Relaxed structures from a DFT study of antisite disorder in Mo3Si (Pm-3n); long-range order parameter 0.75, where 1 is ordered and 0 random

They can include metastable forms, forms that only their symmetry keeps from distorting, and reference structures, such as a clean host or a free molecule. Many lattices were held, and may come from another functional. Learned potentials proposed many of the starting structures, and made any amorphous part.

A periodic cell (144 Mo and 48 Si atoms), relaxed in PBEsol with the lattice free:
192
Lattice="-0.0005 -9.7489 -9.716 0.0035 -9.7581 9.7252 -14.6328 0.0023 -0.003" pbc="T T T"
Si -9.731 -9.768 -9.674
Si -4.891 -9.76 -9.698
Si -12.171 -12.18 -7.279
Mo -13.412 -9.767 -7.29
Mo -10.924 -9.76 -7.262
Mo -6.158 -9.739 -7.306
Mo -3.659 -9.743 -7.294
Mo -1.213 -9.747 -7.294
Mo -12.167 -7.313 -7.289
Si -7.282 -7.285 -7.255
Si -2.444 -7.337 -7.281
Si -8.533 -9.6 -7.107
Mo -14.623 -12.168 -6.08
Mo -9.752 -12.157 -6.09
Mo -4.886 -12.145 -6.095
Mo -9.674 -7.298 -6.053
Mo -4.882 -7.307 -6.07
Mo -0.03 -7.321 -6.083
Si -12.39 -6.102 -5.006
Si -14.606 -14.596 -4.872
Si -9.769 -14.628 -4.85
Mo -12.194 -13.386 -4.872
Mo -7.353 -13.416 -4.917
Mo -2.413 -13.388 -4.891
Mo -7.336 -10.961 -4.896
Mo -2.433 -10.971 -4.88
Mo -12.197 -10.946 -4.86
Si -14.623 -9.73 -4.876
Si -4.889 -9.73 -4.874
Si -9.775 -9.729 -4.82
Mo -2.455 -8.55 -4.85
Mo -12.17 -8.485 -4.805
Mo -7.293 -8.523 -4.819
Mo -2.436 -6.1 -4.847
Mo -7.273 -6.041 -4.809
Si -9.795 -4.91 -4.845
Si -4.883 -4.872 -4.811
Mo -4.845 -12.179 -3.657
Mo -14.623 -7.297 -3.659
Mo -14.615 -12.176 -3.647
Mo -9.783 -12.19 -3.648
Mo -9.718 -7.281 -3.599
Mo -4.849 -7.285 -3.594
Mo -10.923 -14.63 -2.484
Mo -1.215 -14.64 -2.452
Mo -7.313 -12.154 -2.452
Si -2.409 -7.323 -2.452
Mo -10.991 -4.9 -2.453
Mo -8.518 -4.867 -2.474
Mo -6.14 -14.688 -2.421
Mo -13.384 -14.612 -2.441
Mo -3.67 -14.635 -2.432
Si -12.194 -12.185 -2.434
Si -2.421 -12.195 -2.446
Mo -1.198 -9.763 -2.443
Mo -13.434 -9.739 -2.438
Mo -10.988 -9.738 -2.418
Mo -8.553 -9.684 -2.42
Mo -6.076 -9.707 -2.418
Mo -3.651 -9.739 -2.436
Si -12.179 -7.3 -2.449
Si -7.253 -7.277 -2.444
Mo -13.42 -4.886 -2.434
Mo -3.603 -4.885 -2.413
Mo -1.193 -4.881 -2.418
Mo -6.081 -4.824 -2.4
Si -12.199 -2.464 -2.431
Si -2.454 -2.443 -2.401
Si -8.536 -14.427 -2.286
Mo -14.6 -17.097 -1.273
Mo -9.78 -17.115 -1.231
Mo -4.882 -17.111 -1.223
Mo -4.834 -12.169 -1.224
Mo 0.002 -12.18 -1.214
Mo -9.799 -12.149 -1.225
Si -4.713 -7.372 -1.215
Si -9.678 -7.256 -1.214
Mo -0.009 -7.318 -1.205
Mo -14.628 -2.448 -1.204
Mo -9.764 -2.419 -1.223
Si -5.058 -2.392 -1.208
Mo -7.318 -8.555 -0.064
Mo -12.16 -18.307 -0.021
Mo -7.327 -18.281 0.009
Mo -2.441 -18.3 0.002
Mo -12.218 -15.856 -0.037
Mo -7.324 -15.852 -0.007
Mo -2.399 -15.867 -0.001
Si -14.622 -14.653 -0.031
Mo -9.759 -14.636 0.028
Mo -4.869 -14.627 0.021
Mo -12.22 -13.419 -0.008
Mo -7.346 -13.409 0.037
Mo -2.39 -13.418 -0.019
Mo -12.202 -10.986 0.006
Mo -7.339 -10.987 0.035
Mo -2.424 -10.975 -0.015
Si -4.881 -9.751 0.004
Si -14.608 -9.746 0.016
Si -9.785 -9.748 0.018
Mo -2.426 -8.56 -0.04
Mo -12.189 -8.524 -0.037
Mo -12.232 -6.083 -0.004
Mo -7.274 -6.101 -0.043
Mo -2.404 -6.097 -0.041
Si -14.631 -4.884 0.001
Mo -9.735 -4.911 -0.038
Si -4.84 -4.868 -0.043
Mo -12.226 -3.654 0.011
Mo -7.304 -3.655 -0.031
Mo -2.397 -3.649 0.003
Mo -12.168 -1.23 0.008
Mo -7.33 -1.224 -0.047
Mo -2.44 -1.215 -0.003
Si -14.622 -0.004 -0.008
Mo -9.696 -17.101 1.221
Mo -4.881 -17.095 1.223
Mo -0.013 -17.102 1.189
Mo -14.604 -12.184 1.205
Mo -4.918 -12.18 1.216
Mo -9.779 -12.148 1.219
Mo -9.813 -7.361 1.164
Mo -14.6 -7.324 1.22
Mo -4.866 -7.301 1.171
Mo -14.617 -2.426 1.216
Mo -9.756 -2.435 1.203
Mo -4.878 -2.423 1.158
Mo -6.099 -4.842 2.343
Mo -1.219 -14.678 2.42
Mo -13.442 -14.608 2.43
Si -12.184 -12.205 2.446
Mo -2.451 -12.212 2.449
Mo -13.361 -9.782 2.446
Mo -8.602 -9.776 2.436
Mo -6.096 -9.781 2.428
Mo -3.653 -9.748 2.434
Si -12.213 -7.334 2.425
Mo -7.349 -7.331 2.417
Mo -2.397 -7.3 2.436
Mo -13.411 -4.873 2.429
Mo -8.543 -4.851 2.437
Mo -3.64 -4.846 2.368
Mo -1.204 -4.85 2.433
Si -7.309 -2.397 2.379
Si -2.452 -2.418 2.403
Mo -3.634 -14.673 2.48
Mo -10.985 -14.633 2.485
Mo -8.511 -14.639 2.505
Mo -6.081 -14.617 2.488
Si -7.339 -12.179 2.46
Mo -1.195 -9.757 2.462
Mo -10.989 -4.903 2.455
Si -10.982 -9.701 2.559
Mo -9.819 -7.343 3.629
Mo -4.883 -7.345 3.625
Mo -14.593 -12.193 3.667
Mo -9.775 -12.235 3.652
Mo -4.908 -12.224 3.685
Mo -14.567 -7.334 3.718
Si -7.455 -13.414 4.806
Mo -4.896 -4.887 4.828
Si -0.023 -14.615 4.864
Mo -12.186 -13.465 4.89
Mo -2.428 -13.421 4.91
Mo -12.185 -11.008 4.877
Mo -7.325 -11.024 4.875
Mo -2.421 -10.968 4.91
Si -9.739 -9.802 4.873
Si -4.892 -9.796 4.881
Si -14.596 -9.736 4.874
Mo -12.163 -8.558 4.877
Mo -7.332 -8.564 4.89
Mo -2.443 -8.55 4.909
Mo -12.202 -6.092 4.88
Mo -7.378 -6.104 4.9
Mo -2.393 -6.087 4.899
Mo -9.756 -12.243 6.111
Mo -4.832 -12.197 6.15
Mo -0.004 -12.208 6.101
Mo -4.893 -7.352 6.062
Mo -9.761 -7.331 6.074
Si -0.105 -7.148 6.085
Si -7.324 -12.216 7.243
Mo -13.396 -9.794 7.297
Mo -10.978 -9.789 7.287
Mo -8.547 -9.779 7.291
Mo -6.097 -9.781 7.31
Mo -3.653 -9.779 7.313
Mo -1.195 -9.764 7.304
Si -12.208 -7.33 7.266
Si -7.339 -7.33 7.301
Si -2.443 -7.337 7.312

A periodic cell (144 Mo and 48 Si atoms), relaxed in PBEsol with the lattice free:
192
Lattice="4.8794 -9.7485 4.8754 14.6176 4.8695 0.011 0.0106 4.8708 14.6088" pbc="T T T"
Mo 14.612 2.422 1.248
Mo 9.81 2.455 1.192
Si 2.425 -2.435 2.422
Mo 7.305 -2.432 2.423
Mo 1.234 0.01 2.422
Mo 3.669 0 2.42
Mo 6.103 0.048 2.419
Mo 8.551 0.01 2.429
Mo 15.834 -0.016 2.449
Si 7.366 2.444 2.411
Si 12.189 2.419 2.434
Mo 10.982 -0.033 2.459
Mo 13.409 -0.013 2.459
Mo 13.398 4.861 2.456
Mo 4.832 -2.438 3.635
Mo 9.79 2.406 3.636
Mo 9.819 -2.454 3.651
Mo 14.625 -2.446 3.671
Mo 4.886 2.436 3.659
Mo 14.615 2.403 3.657
Si 11.918 -6.09 4.835
Mo 7.277 -8.514 4.892
Mo 7.373 -6.105 4.859
Mo 4.888 -4.895 4.901
Si 14.642 -4.896 4.874
Si 19.464 -4.863 4.895
Si 9.728 -4.837 4.87
Mo 12.256 -3.715 4.865
Mo 2.406 -3.646 4.874
Mo 7.326 -3.629 4.899
Mo 17.026 -3.648 4.896
Mo 2.406 -1.237 4.881
Mo 7.353 -1.219 4.908
Mo 12.199 -1.243 4.882
Mo 17.004 -1.218 4.893
Mo 4.893 -0.01 4.897
Si 9.769 -0.019 4.882
Si 14.611 -0.028 4.892
Mo 2.414 1.229 4.879
Mo 7.363 1.239 4.87
Mo 12.187 1.196 4.875
Mo 7.305 3.649 4.869
Mo 12.22 3.615 4.872
Mo 9.744 4.865 4.869
Si 14.63 4.864 4.853
Mo 9.766 -7.266 6.116
Si 5.014 -7.168 6.094
Mo 4.872 -2.451 6.109
Mo 14.627 -2.469 6.123
Mo 9.774 -2.449 6.1
Mo 4.869 2.442 6.137
Mo 9.762 2.41 6.097
Mo 14.608 2.419 6.1
Si 7.335 -7.301 7.343
Mo 3.625 -4.892 7.323
Mo 8.523 -4.856 7.305
Mo 11.001 -4.886 7.277
Mo 13.42 -4.897 7.282
Mo 15.875 -4.88 7.292
Si 12.186 -2.454 7.3
Si 2.436 -2.448 7.324
Si 7.315 -2.427 7.325
Si 17.081 -2.443 7.316
Mo 1.228 -0.026 7.297
Mo 3.625 0.014 7.345
Mo 8.525 0.017 7.312
Mo 10.968 -0.004 7.311
Mo 13.391 -0.022 7.314
Mo 15.829 -0.004 7.314
Si 2.42 2.45 7.33
Si 12.183 2.414 7.301
Si 7.297 2.469 7.349
Mo 8.53 4.884 7.34
Mo 10.982 4.856 7.313
Mo 13.405 4.856 7.291
Mo 6.113 -4.882 7.359
Mo 6.119 0.032 7.372
Mo 4.859 -7.329 8.472
Mo 4.867 -2.385 8.502
Mo 9.751 -2.393 8.521
Mo 14.625 -2.421 8.522
Mo 14.61 2.434 8.512
Mo 9.76 2.453 8.518
Mo 14.592 7.292 8.512
Mo 4.84 2.44 8.587
Mo 17.09 -3.679 9.736
Si 9.732 0.027 9.743
Mo 2.368 1.236 9.704
Mo 12.199 1.199 9.724
Mo 12.196 3.641 9.692
Si 14.635 4.86 9.74
Mo 12.218 6.052 9.748
Mo 7.318 -6.103 9.791
Mo 4.826 -4.87 9.794
Mo 9.744 -4.857 9.759
Mo 7.298 -3.632 9.772
Mo 12.176 -3.641 9.765
Mo 17.02 -1.253 9.782
Mo 2.442 -1.213 9.757
Mo 7.312 -1.228 9.759
Mo 12.189 -1.222 9.757
Si 4.851 0.038 9.757
Si 14.631 0.003 9.753
Mo 7.309 1.236 9.767
Mo 17.026 1.236 9.76
Mo 2.385 3.661 9.756
Mo 7.331 3.704 9.759
Si 9.79 4.867 9.773
Mo 14.638 2.437 10.947
Mo 4.87 -7.363 10.955
Mo 4.846 -2.374 10.969
Mo 9.737 -2.388 10.966
Mo 14.61 -2.413 10.97
Mo 9.753 2.449 10.954
Si 5.107 2.641 10.96
Mo 14.587 7.281 10.952
Si 18.271 -0.197 12.141
Mo 6.083 0.058 12.1
Mo 3.615 4.879 12.131
Mo 6.108 4.909 12.11
Mo 6.042 -4.876 12.224
Mo 8.473 -4.863 12.226
Mo 10.975 -4.846 12.223
Si 17.029 -2.486 12.188
Si 7.273 -2.422 12.184
Si 12.178 -2.436 12.211
Mo 8.535 0.019 12.179
Mo 10.967 -0.006 12.177
Mo 13.44 -0.037 12.18
Mo 15.88 0.009 12.198
Si 2.399 2.433 12.156
Si 17.032 2.412 12.195
Si 7.359 2.485 12.182
Mo 12.236 2.47 12.191
Mo 8.598 4.928 12.171
Mo 11.09 4.914 12.207
Mo 15.869 4.883 12.163
Si 12.198 7.32 12.176
Si 13.475 4.799 12.254
Si 3.658 -0.139 12.357
Mo 4.838 2.447 13.334
Mo 4.852 -2.457 13.393
Mo 14.65 -2.479 13.403
Mo 9.718 -2.439 13.369
Mo 9.77 2.442 13.413
Mo 14.664 2.426 13.42
Si 9.672 7.141 13.392
Mo 14.616 7.296 13.424
Mo 4.901 4.891 14.549
Si 4.841 -4.885 14.643
Si 9.723 -4.85 14.585
Mo 7.268 -3.622 14.628
Mo 12.202 -1.272 14.597
Mo 7.333 -1.227 14.6
Mo 17.079 -1.235 14.583
Si 14.623 -0.059 14.604
Mo 4.881 -0.008 14.597
Si 9.784 -0.031 14.608
Mo 2.416 1.241 14.583
Mo 7.344 1.223 14.557
Mo 12.218 1.175 14.644
Mo 17.056 1.201 14.636
Mo 17.033 3.643 14.632
Mo 2.389 3.659 14.59
Mo 7.353 3.674 14.568
Si 9.798 4.85 14.633
Si 14.659 4.858 14.628
Mo 12.196 6.066 14.623
Mo 7.405 6.162 14.575
Si 12.323 -3.654 14.701
Mo 12.239 3.634 14.67
Mo 12.247 8.513 14.66
Mo 9.754 -2.452 15.817
Mo 4.834 2.433 15.808
Mo 9.831 2.411 15.826
Mo 4.854 -2.496 15.873
Mo 14.7 -2.462 15.871
Mo 14.636 2.389 15.85
Si 15.844 0.157 16.908
Si 12.199 -2.43 17.011
Mo 6.106 -0.063 17.037
Mo 8.528 -0.024 17.015
Mo 6.072 -4.892 17.06
Si 7.305 -2.462 17.057
Mo 13.485 -0.065 17.069
Mo 18.199 -0.069 17.091
Mo 3.652 -0.017 17.053
Mo 10.979 -0.026 17.058
Si 12.237 2.375 17.07
Si 17.078 2.426 17.074
Mo 9.76 -2.403 18.24
Mo 4.841 -2.495 18.31

A periodic cell (144 Mo and 48 Si atoms), relaxed in PBEsol with the lattice free:
192
Lattice="-0.0076 -9.7474 -9.7222 -0.0013 -9.7545 9.7293 -14.6281 -4.8822 -0.0029" pbc="T T T"
Mo -9.746 -12.18 -8.518
Mo -4.889 -12.114 -8.5
Mo -13.424 -14.674 -7.287
Mo -10.986 -14.672 -7.301
Mo -8.567 -14.597 -7.328
Mo -12.208 -12.184 -7.29
Si -7.323 -12.165 -7.294
Si -2.44 -12.177 -7.271
Mo -1.23 -9.759 -7.279
Mo -6.118 -9.722 -7.265
Mo -3.662 -9.735 -7.262
Mo -9.734 -12.179 -6.078
Mo -4.911 -12.151 -6.091
Mo -0.039 -7.354 -6.084
Mo -0.014 -12.167 -6.029
Mo -12.171 -18.275 -4.854
Mo -12.202 -15.851 -4.858
Mo -7.334 -15.844 -4.862
Si -9.767 -14.63 -4.858
Si -4.898 -14.603 -4.887
Mo -7.334 -13.417 -4.87
Mo -2.507 -13.423 -4.877
Mo -7.328 -10.974 -4.863
Mo -2.461 -10.998 -4.857
Mo -0.029 -4.879 -4.852
Mo -12.211 -13.415 -4.829
Mo -12.168 -10.979 -4.82
Si -0.021 -9.799 -4.832
Si -9.747 -9.727 -4.841
Si -4.879 -9.726 -4.848
Mo -7.33 -8.551 -4.842
Mo -2.45 -8.541 -4.833
Mo -2.491 -6.111 -4.821
Si -14.56 -17.332 -3.657
Mo -9.755 -17.046 -3.662
Mo -9.77 -12.2 -3.676
Mo -4.888 -12.206 -3.652
Mo -4.888 -17.002 -3.646
Mo -14.631 -12.239 -3.648
Mo -9.758 -7.31 -3.57
Si -4.875 -7.143 -3.629
Mo -6.133 -14.623 -2.469
Mo -3.666 -14.645 -2.487
Si -7.333 -12.174 -2.464
Mo -6.095 -9.789 -2.456
Si -7.272 -7.333 -2.451
Mo -3.644 -4.851 -2.473
Mo -6.101 -4.849 -2.461
Mo -13.349 -19.501 -2.439
Mo -10.939 -19.48 -2.429
Mo -8.513 -19.49 -2.421
Si -2.452 -17.074 -2.399
Si -12.192 -17.036 -2.41
Si -7.327 -17.033 -2.408
Mo -13.413 -14.616 -2.401
Mo -10.972 -14.626 -2.435
Mo -8.546 -14.595 -2.42
Mo -1.24 -14.648 -2.425
Si -12.175 -12.189 -2.406
Si -2.438 -12.213 -2.437
Mo -13.411 -9.773 -2.387
Mo -10.973 -9.764 -2.411
Mo -8.536 -9.769 -2.429
Mo -3.653 -9.792 -2.449
Mo -1.234 -9.788 -2.444
Si -12.148 -7.32 -2.404
Si -2.452 -7.343 -2.433
Mo -1.229 -4.874 -2.394
Mo -0.021 -17.089 -1.252
Mo -14.628 -17.032 -1.278
Mo -4.868 -7.367 -1.265
Mo -4.917 -17.091 -1.202
Mo -9.757 -17.031 -1.232
Mo -9.728 -12.202 -1.242
Mo -4.911 -12.185 -1.249
Si -9.579 -7.452 -1.214
Mo -14.614 -7.328 -1.215
Mo -0.009 -7.332 -1.212
Si -12.4 -13.433 -0.107
Si -7.247 -13.433 -0.114
Mo -7.3 -8.581 -0.05
Mo -7.344 -6.077 -0.072
Mo -2.436 -6.073 -0.06
Mo -12.215 -23.172 -0.023
Mo -12.164 -20.72 -0.021
Mo -7.321 -20.708 0.017
Mo -14.619 -19.503 -0.025
Si -9.738 -19.466 0.009
Si -4.888 -19.478 0.034
Mo -12.158 -18.271 -0.003
Mo -7.33 -18.257 0.023
Mo -2.459 -18.278 0.017
Mo -2.491 -15.851 0.016
Mo -12.168 -15.809 0.028
Mo -7.38 -15.814 0.019
Si -9.769 -14.593 0.022
Mo -4.917 -14.601 0.002
Mo -2.448 -13.409 0.005
Mo -12.168 -11.065 0.027
Mo -7.305 -11.044 0.003
Mo -2.441 -10.999 -0.014
Si -14.592 -9.78 0.004
Si -9.752 -9.802 0.012
Si -4.887 -9.773 -0.042
Si -0.044 -9.774 0.015
Mo -12.16 -8.569 0.007
Mo -2.462 -8.544 -0.039
Mo -12.192 -6.105 -0.002
Si -9.773 -4.916 -0.017
Mo -4.863 -4.877 -0.014
Mo -7.326 -3.629 -0.008
Mo -2.413 -3.621 -0.003
Mo -2.432 -1.218 0.021
Si -0.013 -0.014 -0.006
Mo -9.786 -7.356 1.15
Mo -0.043 -17.098 1.206
Mo -14.626 -17.042 1.219
Mo -9.76 -17.03 1.226
Mo -14.606 -12.206 1.229
Mo -9.713 -12.168 1.234
Mo -4.908 -12.195 1.247
Si -4.929 -7.215 1.183
Mo -0.002 -2.453 1.233
Mo -4.921 -17.086 1.269
Mo -13.408 -19.474 2.436
Mo -10.965 -19.46 2.447
Mo -8.548 -19.494 2.447
Si -12.207 -17.067 2.429
Mo -13.372 -14.592 2.431
Mo -8.619 -14.597 2.44
Mo -1.23 -14.645 2.43
Si -7.327 -12.218 2.421
Si -2.443 -12.201 2.423
Mo -13.399 -9.772 2.424
Mo -10.958 -9.761 2.441
Mo -8.528 -9.792 2.433
Mo -6.087 -9.783 2.391
Mo -3.655 -9.792 2.392
Mo -1.222 -9.762 2.446
Si -12.202 -7.342 2.43
Mo -7.315 -7.322 2.375
Mo -2.479 -7.314 2.359
Mo -6.124 -4.826 2.425
Mo -3.674 -4.821 2.432
Mo -1.221 -4.847 2.374
Si -2.484 -17.074 2.471
Si -7.35 -17.037 2.467
Mo -6.156 -14.654 2.488
Mo -3.653 -14.652 2.471
Si -12.201 -12.197 2.452
Si -10.995 -14.789 2.612
Mo -14.628 -17.043 3.639
Mo -9.76 -7.314 3.636
Mo -4.854 -7.261 3.608
Mo -4.909 -17.08 3.722
Mo -9.766 -17.044 3.683
Mo -9.763 -12.22 3.665
Mo -4.887 -12.238 3.656
Mo -0.003 -7.341 3.721
Si -2.442 -6.108 4.654
Si -4.906 -14.624 4.843
Mo -12.155 -18.302 4.884
Mo -12.181 -15.864 4.86
Mo -7.332 -15.844 4.915
Si -14.617 -14.616 4.867
Si -9.732 -14.63 4.907
Mo -12.187 -13.405 4.911
Mo -7.333 -13.382 4.87
Mo -2.474 -13.38 4.868
Mo -12.133 -10.963 4.872
Mo -7.337 -10.968 4.854
Mo -2.394 -10.982 4.86
Si -9.751 -9.748 4.861
Mo -4.847 -9.714 4.85
Mo -7.331 -8.534 4.886
Mo -2.425 -8.538 4.905
Mo -0.079 -4.955 4.877
Mo -14.603 -17.052 6.109
Mo -9.742 -12.178 6.098
Mo -4.89 -12.205 6.102
Si -14.325 -12.135 6.096
Mo -13.407 -14.626 7.297
Mo -10.974 -14.636 7.291
Mo -8.534 -14.628 7.321
Si -12.128 -12.188 7.325
Si -7.316 -12.183 7.302
Si -2.429 -12.169 7.302
Mo -6.108 -9.74 7.324
Mo -3.666 -9.742 7.323
Mo -1.242 -9.732 7.296
Mo -9.739 -12.193 8.518
Mo -4.872 -12.129 8.497
